Relaxed structures: C2/m CuAl(11-2) on Fm-3m HfO2(110)

1 cell of CuAl(11-2) on 3 of HfO2(110), with [1-10] along [1-1-2]; the film is strained by +2.2% and −2.1% in the plane and +0.2% along its normal. The learned potential PET-MAD placed the film on the substrate, for up to three pairs of terminations. DFT then relaxed up to 6 Å on each side of the interface, with the rest of the substrate held and the rest of the film rigid, and the same atoms of each slab alone.

The interface (25 Al, 25 Cu, 33 Hf and 66 O atoms), relaxed in r2SCAN+rVV10:
149
Lattice="3.5624 5.0379 0 -7.1247 5.0379 0 0 0 44.8" pbc="T T F"
O -5.343 3.824 6.727
O -1.781 3.824 6.727
O 1.782 3.824 6.727
O -5.343 6.25 6.73
O -1.781 6.25 6.73
O 1.782 6.25 6.73
Hf -3.561 5.034 6.985
Hf 0.001 5.034 6.985
Hf -3.561 10.072 6.985
Hf -1.779 2.517 8.382
Hf -5.342 7.554 8.382
Hf -1.779 7.554 8.382
O 0.001 1.262 8.554
O -3.56 3.763 8.553
O 0.002 3.763 8.553
O -3.561 6.3 8.554
O 0.001 6.3 8.554
O -3.56 8.801 8.553
O -1.78 1.262 10.334
O -5.343 3.783 10.334
O -1.781 3.783 10.334
O 1.782 3.783 10.334
O -5.343 6.3 10.334
O -1.78 6.3 10.334
Hf -0.001 0 10.406
Hf -3.563 5.038 10.406
Hf -0.001 5.038 10.406
O 0 1.26 12.12
Hf -1.781 2.519 12.12
Hf 1.781 2.519 12.12
O -3.562 3.778 12.12
O 0 3.779 12.12
O -3.562 6.297 12.12
O 0 6.297 12.12
Hf -1.781 7.557 12.12
O -3.562 8.816 12.12
Hf 0 0 13.901
O -1.781 1.259 13.901
O -5.344 3.778 13.901
O -1.781 3.778 13.901
O 1.781 3.779 13.901
Hf -3.562 5.038 13.901
Hf 0 5.038 13.901
O -5.343 6.297 13.901
O -1.781 6.297 13.901
O 0 1.26 15.682
Hf -1.781 2.519 15.682
Hf 1.781 2.519 15.682
O -3.562 3.778 15.682
O 0 3.779 15.682
O -3.562 6.297 15.682
O 0 6.297 15.682
Hf -1.781 7.557 15.682
O -3.562 8.816 15.682
Hf 0 0 17.463
O -1.781 1.259 17.463
O -5.344 3.778 17.463
O -1.781 3.778 17.463
O 1.781 3.779 17.463
Hf -3.562 5.038 17.463
Hf 0 5.038 17.463
O -5.343 6.297 17.463
O -1.781 6.297 17.463
O 0 1.26 19.244
Hf -1.781 2.519 19.244
Hf 1.781 2.519 19.244
O -3.562 3.778 19.244
O 0 3.779 19.244
O -3.562 6.297 19.244
O 0 6.297 19.244
Hf -1.781 7.557 19.244
O -3.562 8.816 19.244
Hf 0.001 0.087 20.972
O -1.793 1.373 21.043
Hf -3.594 5.012 21.01
O -5.356 6.423 21.002
O -1.733 6.369 21.043
O -5.388 3.865 21.065
O -1.873 3.896 21.058
O 1.91 3.891 21.103
Hf 0.024 4.976 21.093
O -0.006 3.415 22.522
O 0.038 0.941 22.839
O -3.607 6.081 22.795
Hf -1.77 7.438 22.768
Hf -5.343 7.519 22.827
Hf -1.782 2.479 22.92
O 0.074 6.05 22.943
O -3.683 3.572 22.973
O -3.442 8.529 23.199
O -1.75 4.04 24.376
O 1.606 3.974 24.476
Hf -3.535 5.07 24.624
O -1.871 6.566 24.631
O -5.417 6.472 24.662
Hf -3.508 10.005 24.67
O -1.432 1.502 24.758
Hf -0.129 5.119 24.832
O -5.197 4.042 25.276
Al 1.637 2.799 25.924
Al -1.699 7.516 26.211
Al -1.471 1.992 26.506
Cu -0.008 6.067 27.185
Al -2.342 5.072 27.429
Cu -3.777 7.256 27.434
Cu 2.374 4.693 27.487
Cu -0.08 3.631 27.592
Al -6.176 6.271 27.964
Cu -2.74 2.875 28.473
Cu -1.519 7.038 28.928
Al -3.109 8.947 29.227
Al 0.621 5.543 29.424
Cu 1.64 3.164 29.486
Al -3.707 6.298 29.653
Al -0.757 2.341 29.918
Cu -1.804 4.625 29.862
Al -4.186 3.693 30.397
Cu -5.88 5.851 30.482
Cu 2.485 5.063 30.977
Cu 0.182 4.243 31.505
Al -1.485 6.357 31.547
Al -4.865 7.82 31.944
Cu -3.858 5.489 32.072
Al -2.008 3.667 32.233
Cu -0.159 1.841 32.392
Al -6.279 4.548 32.52
Cu -4.188 3.088 32.942
Al 1.038 6.008 32.911
Cu -2.943 7.313 33.464
Cu -5.273 6.493 33.994
Al 0.194 3.599 34.07
Al -3.181 5.059 34.478
Cu -2.169 2.712 34.579
Al -0.325 0.952 34.788
Cu -5.608 4.109 34.88
Al -1.048 6.811 35.029
Al -4.412 8.315 35.342
Cu 1.042 5.366 35.44
Cu -1.227 4.481 36.046
Cu -3.58 3.723 36.511
Al -5.213 5.84 36.529
Al -1.657 2.208 37.107
Cu 3.118 4.981 37.069
Cu -0.409 6.456 37.374
Al -2.15 8.364 37.443
Al -2.741 5.791 37.519
Al 0.74 4.217 37.659
Cu -4.393 7.697 37.806
Cu 0.467 1.897 38.154

The strained slab of C2/m CuAl(11-2) alone (25 Al and 25 Cu atoms), relaxed in r2SCAN+rVV10:
50
Lattice="3.5624 5.0379 0 -7.1247 5.0379 0 0 0 25.6" pbc="T T F"
Cu -3.236 9.516 7.047
Al 1.641 3.771 7.3
Al -1.221 1.325 7.371
Al -1.167 8.249 7.358
Cu -0.12 5.733 7.471
Cu -3.492 7.203 7.727
Al -2.514 4.924 7.802
Al -5.701 6.233 8.175
Cu -0.47 3.447 8.314
Cu -2.776 2.639 8.773
Cu -1.466 6.783 9.394
Al -3.194 8.95 9.48
Al 0.611 5.354 9.791
Cu 1.585 3.026 9.91
Al -3.675 6.25 10.068
Cu -1.844 4.422 10.28
Al -0.811 2.088 10.355
Al -4.218 3.569 10.744
Cu -5.86 5.69 10.821
Cu 2.49 4.889 11.383
Cu 0.189 4.058 11.894
Al -1.455 6.184 11.944
Al -4.861 7.654 12.332
Cu -3.854 5.323 12.46
Al -2.004 3.501 12.622
Cu -0.155 1.674 12.78
Al -2.712 9.42 12.908
Al 1.043 5.842 13.299
Cu -0.621 7.959 13.33
Cu -2.938 7.147 13.852
Cu -5.269 6.327 14.382
Al 0.199 3.433 14.459
Al -3.177 4.893 14.866
Cu -2.164 2.546 14.967
Al -0.32 0.785 15.176
Cu -2.041 8.981 15.268
Al -1.043 6.644 15.417
Al -4.408 8.149 15.731
Cu 1.047 5.2 15.828
Cu -1.222 4.315 16.434
Cu -3.576 3.557 16.899
Al -5.208 5.673 16.917
Al -1.652 2.042 17.495
Cu 3.123 4.815 17.457
Cu -0.405 6.29 17.763
Al -2.146 8.198 17.832
Al -2.737 5.624 17.908
Al 0.744 4.051 18.047
Cu -4.388 7.53 18.194
Cu 0.471 1.73 18.542

The interface (25 Al, 25 Cu, 33 Hf and 66 O atoms), relaxed in r2SCAN+rVV10:
149
Lattice="3.5624 5.0379 0 -7.1247 5.0379 0 0 0 44.8" pbc="T T F"
O -5.343 3.824 6.817
O -1.781 3.824 6.817
O 1.782 3.824 6.817
O -5.343 6.25 6.82
O -1.781 6.25 6.82
O 1.782 6.25 6.82
Hf -3.561 5.034 7.075
Hf 0.001 5.034 7.075
Hf -3.561 10.072 7.075
Hf -1.779 2.517 8.472
Hf -5.342 7.554 8.472
Hf -1.779 7.554 8.472
O 0.001 1.262 8.645
O -3.56 3.763 8.643
O 0.002 3.763 8.643
O -3.561 6.3 8.645
O 0.001 6.3 8.645
O -3.56 8.801 8.643
O -1.78 1.262 10.425
O -5.343 3.783 10.424
O -1.781 3.783 10.424
O 1.782 3.783 10.424
O -5.343 6.3 10.425
O -1.78 6.3 10.425
Hf -0.001 0 10.496
Hf -3.563 5.038 10.496
Hf -0.001 5.038 10.496
O 0 1.26 12.21
Hf -1.781 2.519 12.21
Hf 1.781 2.519 12.21
O -3.562 3.778 12.21
O 0 3.779 12.21
O -3.562 6.297 12.21
O 0 6.297 12.21
Hf -1.781 7.557 12.21
O -3.562 8.816 12.21
Hf 0 0 13.991
O -1.781 1.259 13.991
O -5.344 3.778 13.991
O -1.781 3.778 13.991
O 1.781 3.779 13.991
Hf -3.562 5.038 13.991
Hf 0 5.038 13.991
O -5.343 6.297 13.991
O -1.781 6.297 13.991
O 0 1.26 15.772
Hf -1.781 2.519 15.772
Hf 1.781 2.519 15.772
O -3.562 3.778 15.772
O 0 3.779 15.772
O -3.562 6.297 15.772
O 0 6.297 15.772
Hf -1.781 7.557 15.772
O -3.562 8.816 15.772
Hf 0 0 17.554
O -1.781 1.259 17.554
O -5.344 3.778 17.554
O -1.781 3.778 17.554
O 1.781 3.779 17.554
Hf -3.562 5.038 17.554
Hf 0 5.038 17.554
O -5.343 6.297 17.554
O -1.781 6.297 17.554
O 0 1.26 19.335
Hf -1.781 2.519 19.335
Hf 1.781 2.519 19.335
O -3.562 3.778 19.335
O 0 3.779 19.335
O -3.562 6.297 19.335
O 0 6.297 19.335
Hf -1.781 7.557 19.335
O -3.562 8.816 19.335
Hf 0.006 0.054 21.11
O -1.759 3.617 21.09
Hf -3.501 4.979 21.066
O -5.251 6.129 21.104
O -1.782 6.174 21.112
O -1.733 8.682 21.115
O 1.63 3.613 21.211
Hf -0.046 4.968 21.173
O 1.729 6.145 21.2
O 0.085 1.435 22.763
O -3.532 8.906 22.784
O -3.506 3.912 22.88
Hf -5.205 7.439 22.941
Hf -1.749 7.615 22.887
Hf -1.81 2.494 23.023
O -0.078 6.42 23.04
O -3.423 6.384 23.054
O -0.436 4 23.167
O -1.574 1.119 24.516
O 1.747 3.702 24.474
Hf -7.037 4.979 24.532
O -5.345 6.121 24.628
Hf -3.611 4.917 24.688
Hf 0.253 5.147 24.732
O -1.841 8.608 24.667
O -2.615 3.215 25.159
O -1.768 5.763 25.186
Cu 2.038 3.545 26.395
Cu -5.435 6.15 26.705
Al -2.816 2.706 26.874
Cu -1.95 8.693 26.938
Al -1.644 6.255 26.973
Al 3.23 5.205 27.549
Cu 0.615 5.312 27.494
Al 0.442 2.811 27.948
Cu -3.762 7.374 27.945
Al -3.921 4.927 28.229
Cu -1.522 4.263 28.433
Cu -1.572 1.787 28.955
Cu 1.998 4.35 29.496
Al -2.481 8.556 29.533
Al -0.063 5.818 29.866
Cu -2.587 6.036 30.004
Al -4.904 7.101 30.133
Cu -0.101 3.199 30.375
Al -2.657 3.418 30.468
Al -0.121 0.672 30.862
Cu -4.681 4.878 30.933
Cu -1.13 7.454 31.453
Al 1.438 4.142 32.035
Cu -1.118 5.009 32.003
Al -3.19 6.49 32.427
Cu -5.723 6.662 32.554
Al -0.933 2.762 32.716
Cu -3.271 3.896 32.874
Al -2.241 9.104 33.002
Cu 2.827 5.543 33.419
Al 0.277 6.381 33.371
Cu -4.306 8.13 33.915
Cu -4.293 5.642 34.487
Al -1.764 4.86 34.579
Al 0.789 2.095 34.968
Cu -1.761 2.293 35.011
Al -4.138 3.365 35.205
Cu -6.41 4.57 35.392
Al 1.766 4.681 35.535
Cu -0.23 6.169 35.946
Al -3.364 7.259 36.069
Cu -0.431 3.765 36.52
Cu -0.392 1.311 36.999
Al -4.79 5.301 37.169
Al -2.49 2.709 37.494
Al -1.984 5.411 37.507
Cu -1.468 7.89 37.479
Al 1.43 2.726 37.779
Cu 1.178 5.211 37.874
Al -3.556 9.219 37.988

The strained slab of C2/m CuAl(11-2) alone (25 Al and 25 Cu atoms), relaxed in r2SCAN+rVV10:
50
Lattice="3.5624 5.0379 0 -7.1247 5.0379 0 0 0 25.6" pbc="T T F"
Cu 1.698 3.568 6.835
Cu -5.554 6.127 7.384
Cu -2.058 8.743 7.843
Al 3.014 5.199 7.988
Al -3.233 2.746 8.068
Cu 0.468 5.316 8.19
Al -1.902 6.365 8.17
Al 0.388 2.809 8.647
Cu -4.075 7.576 8.597
Al -4.126 5.075 9.105
Cu -1.616 4.226 9.157
Cu -1.589 1.745 9.664
Cu 1.96 4.354 10.198
Al -2.609 8.532 10.296
Al -0.117 5.821 10.593
Cu -2.625 6.014 10.796
Al -4.991 7.123 10.887
Cu -0.184 3.223 11.107
Al -2.73 3.4 11.207
Al -0.208 0.69 11.611
Cu -4.77 4.886 11.675
Cu -1.188 7.459 12.218
Cu -1.184 5.015 12.75
Al 1.371 4.148 12.782
Al -3.256 6.496 13.174
Cu -5.789 6.668 13.302
Al -0.999 2.768 13.463
Cu -3.338 3.902 13.621
Al -2.308 9.11 13.749
Al 0.211 6.387 14.118
Cu 2.761 5.549 14.166
Cu -4.373 8.136 14.662
Cu -4.36 5.648 15.234
Al -1.831 4.866 15.326
Al 0.723 2.1 15.716
Cu -1.827 2.299 15.758
Al -4.205 3.371 15.952
Cu -2.914 9.614 16.139
Al 1.699 4.688 16.282
Cu -0.296 6.175 16.693
Al -3.43 7.265 16.816
Cu -0.497 3.771 17.267
Cu -0.459 1.317 17.746
Al -4.857 5.307 17.916
Al -2.557 2.715 18.241
Cu -1.535 7.896 18.227
Al -2.05 5.417 18.254
Al 1.364 2.732 18.526
Cu 1.112 5.217 18.621
Al -3.622 9.225 18.735

The interface (25 Al, 25 Cu, 33 Hf and 66 O atoms), relaxed in r2SCAN+rVV10:
149
Lattice="3.5624 5.0379 0 -7.1247 5.0379 0 0 0 44.8" pbc="T T F"
O -5.343 3.824 6.752
O -1.781 3.824 6.752
O 1.782 3.824 6.752
O -5.343 6.25 6.755
O -1.781 6.25 6.755
O 1.782 6.25 6.755
Hf -3.561 5.034 7.01
Hf 0.001 5.034 7.01
Hf -3.561 10.072 7.01
Hf -1.779 2.517 8.407
Hf -5.342 7.554 8.407
Hf -1.779 7.554 8.407
O 0.001 1.262 8.579
O -3.56 3.763 8.578
O 0.002 3.763 8.578
O -3.561 6.3 8.579
O 0.001 6.3 8.579
O -3.56 8.801 8.578
Hf -0.001 0 10.431
O -1.78 1.262 10.359
O -5.343 3.783 10.359
O -1.781 3.783 10.359
O 1.782 3.783 10.359
Hf -3.563 5.038 10.431
Hf -0.001 5.038 10.431
O -5.343 6.3 10.359
O -1.78 6.3 10.359
O 0 1.26 12.145
Hf -1.781 2.519 12.145
Hf 1.781 2.519 12.145
O -3.562 3.778 12.145
O 0 3.779 12.145
O -3.562 6.297 12.145
O 0 6.297 12.145
Hf -1.781 7.557 12.145
O -3.562 8.816 12.145
Hf 0 0 13.926
O -1.781 1.259 13.926
O -5.344 3.778 13.926
O -1.781 3.778 13.926
O 1.781 3.779 13.926
Hf -3.562 5.038 13.926
Hf 0 5.038 13.926
O -5.343 6.297 13.926
O -1.781 6.297 13.926
O 0 1.26 15.707
Hf -1.781 2.519 15.707
Hf 1.781 2.519 15.707
O -3.562 3.778 15.707
O 0 3.779 15.707
O -3.562 6.297 15.707
O 0 6.297 15.707
Hf -1.781 7.557 15.707
O -3.562 8.816 15.707
Hf 0 0 17.488
O -1.781 1.259 17.488
O -5.344 3.778 17.488
O -1.781 3.778 17.488
O 1.781 3.779 17.488
Hf -3.562 5.038 17.488
Hf 0 5.038 17.488
O -5.343 6.297 17.488
O -1.781 6.297 17.488
O 0 1.26 19.27
Hf -1.781 2.519 19.27
Hf 1.781 2.519 19.27
O -3.562 3.778 19.27
O 0 3.779 19.27
O -3.562 6.297 19.27
O 0 6.297 19.27
Hf -1.781 7.557 19.27
O -3.562 8.816 19.27
Hf 0.014 0.04 21.027
O -1.74 3.629 21.044
Hf -3.529 4.999 21.009
O -5.273 6.137 21.021
O -1.786 6.175 21.05
O 1.631 3.62 21.131
Hf -0.028 4.97 21.081
O 1.737 6.16 21.113
O -1.73 8.675 21.059
O 0.071 1.355 22.711
O -3.549 8.852 22.69
O -3.5 3.885 22.799
Hf -1.76 7.563 22.822
Hf -5.291 7.51 22.946
Hf -1.822 2.496 22.957
O -3.477 6.376 22.961
O -0.071 6.361 22.958
O -0.265 3.866 23.1
Hf -3.499 9.993 24.392
O 1.853 3.709 24.542
O 1.975 6.156 24.464
Hf -3.622 4.951 24.576
O -5.367 6.137 24.564
O -1.829 8.623 24.58
Hf 0.304 5.086 24.667
O -2.548 3.266 25.018
O -1.75 5.808 25.011
Cu -5.538 6.159 26.585
Al -2.801 2.777 26.725
Al -1.671 6.324 26.794
Cu -1.893 8.728 26.776
Al 3.11 5.123 27.303
Cu 0.6 5.432 27.375
Cu -3.885 7.563 27.635
Al 0.617 2.998 27.673
Al -3.885 5.058 28.029
Cu -1.471 4.34 28.241
Cu -1.473 1.881 28.714
Cu 2.027 4.449 29.339
Al -2.459 8.595 29.287
Al -0.008 5.933 29.712
Cu -2.545 6.094 29.826
Al -4.862 7.183 29.91
Cu -0.056 3.292 30.159
Al -2.6 3.493 30.276
Al -0.07 0.774 30.646
Cu -4.659 4.951 30.693
Cu -1.093 7.543 31.249
Al 1.481 4.221 31.834
Cu -1.074 5.088 31.802
Al -3.146 6.569 32.226
Cu -5.679 6.741 32.354
Al -0.889 2.84 32.515
Cu -3.228 3.974 32.673
Al -5.76 4.145 32.801
Cu -0.694 0.59 33.221
Al 0.302 6.492 33.192
Cu -4.267 8.216 33.748
Cu -4.265 5.738 34.276
Al -1.701 4.894 34.37
Al 0.827 2.191 34.773
Cu -1.723 2.371 34.83
Al -4.036 3.505 35.042
Cu -6.377 4.654 35.195
Al 1.776 4.794 35.324
Al -2.855 7.192 35.597
Cu -0.276 6.278 35.707
Cu -0.372 3.846 36.346
Cu -0.345 1.397 36.791
Al -4.714 5.433 36.895
Al -2.413 2.803 37.3
Cu -1.334 8.045 37.369
Cu 1.157 5.337 37.645
Al 1.403 2.827 37.739
Al -1.62 5.501 37.676
Al -3.512 9.363 37.749
Cu -3.449 7.028 38.072

The strained slab of C2/m CuAl(11-2) alone (25 Al and 25 Cu atoms), relaxed in r2SCAN+rVV10:
50
Lattice="3.5624 5.0379 0 -7.1247 5.0379 0 0 0 25.6" pbc="T T F"
Cu -5.592 6.122 7.034
Cu -1.993 8.776 7.383
Al 2.991 5.091 7.485
Al -3.184 2.844 7.624
Al -1.856 6.432 7.691
Cu 0.509 5.45 7.816
Al 0.557 2.994 8.086
Cu -4.045 7.644 8.09
Al -4.053 5.152 8.637
Cu -1.524 4.301 8.673
Cu -1.462 1.832 9.131
Cu 2.035 4.45 9.748
Al -2.548 8.594 9.826
Al -0.023 5.929 10.168
Cu -2.546 6.089 10.32
Al -4.926 7.204 10.405
Cu -0.098 3.309 10.605
Al -2.639 3.482 10.729
Al -0.127 0.787 11.126
Cu -4.696 4.965 11.189
Cu -1.109 7.544 11.752
Al 1.451 4.227 12.303
Cu -1.104 5.094 12.271
Al -3.176 6.575 12.695
Cu -5.71 6.747 12.823
Al -0.92 2.846 12.985
Cu -3.258 3.981 13.143
Al -5.79 4.151 13.271
Cu -0.724 0.597 13.691
Al 0.272 6.499 13.662
Cu -4.297 8.223 14.218
Cu -4.296 5.745 14.745
Al -1.731 4.9 14.839
Al 0.797 2.197 15.243
Cu -1.754 2.377 15.3
Al -4.067 3.511 15.511
Cu -6.407 4.66 15.665
Al 1.745 4.8 15.793
Al -2.885 7.198 16.067
Cu -0.306 6.284 16.176
Cu -0.403 3.852 16.815
Cu -0.375 1.403 17.26
Al -4.745 5.439 17.365
Al -2.443 2.809 17.77
Cu -1.364 8.052 17.838
Cu 1.127 5.343 18.114
Al -1.65 5.508 18.145
Al 1.372 2.834 18.208
Al -3.542 9.369 18.219
Cu -3.479 7.034 18.541
